Relaxed structures: Fm-3m BaF2(111) on R-3m Bi2Te2Se(0001)

1 cell of BaF2(111) on 1 of Bi2Te2Se(0001), with [01-1] along [1-210]; the film is strained by −1.1% and −1.1% in the plane and +1.0% along its normal. The learned potential PET-MAD placed the film on the substrate, for up to three pairs of terminations. DFT then relaxed up to 6 Å on each side of the interface, with the rest of the substrate held and the rest of the film rigid, and the same atoms of each slab alone.

The interface (6 Ba, 6 Bi, 12 F, 3 Se and 6 Te atoms), relaxed in r2SCAN+rVV10:
33
Lattice="4.3063 0 0 -2.1532 3.7294 0 0 0 64" pbc="T T F"
Te 0.008 0.005 7.05
Bi 2.159 1.248 8.805
Se 0.005 2.49 10.656
Bi 0 0 12.493
Te 2.153 1.243 14.252
Te 0 2.486 17.356
Bi 0 0 19.115
Se 2.153 1.243 20.961
Bi 0 2.486 22.808
Te 0 0 24.567
Te 2.153 1.243 27.671
Bi 0 2.486 29.43
Se 2.148 3.726 31.273
Bi 2.15 1.238 33.115
Te -0.007 2.482 34.864
F 2.154 3.687 37.324
Ba 2.154 1.2 38.151
F 0.001 2.442 39.086
F 2.155 1.195 40.8
Ba 0.002 2.438 41.731
F 2.155 3.68 42.653
F 0.002 2.437 44.417
Ba 2.155 3.68 45.329
F 2.155 1.194 46.242
F 2.155 3.68 48.006
Ba 2.155 1.194 48.919
F 0.002 2.437 49.831
F 2.155 1.194 51.595
Ba 0.001 2.434 52.519
F 2.154 3.682 53.45
F 0.004 2.435 55.174
Ba 2.158 3.676 56.105
F 2.156 1.194 56.96

The strained slab of Fm-3m BaF2(111) alone (6 Ba and 12 F atoms), relaxed in r2SCAN+rVV10:
18
Lattice="4.3063 0 0 -2.1532 3.7294 0 0 0 33.6" pbc="T T F"
F 2.16 3.674 6.965
Ba 2.156 1.188 7.819
F 0.005 2.429 8.75
F 2.156 1.192 10.474
Ba 0.002 2.432 11.405
F 2.155 3.675 12.327
F 0.002 2.432 14.092
Ba 2.155 3.675 15.004
F 2.155 1.189 15.917
F 2.155 3.675 17.681
Ba 2.155 1.189 18.593
F 0.002 2.432 19.506
F 2.155 1.189 21.27
Ba 0.001 2.429 22.194
F 2.154 3.677 23.124
F 0.005 2.43 24.849
Ba 2.158 3.671 25.78
F 2.157 1.189 26.634
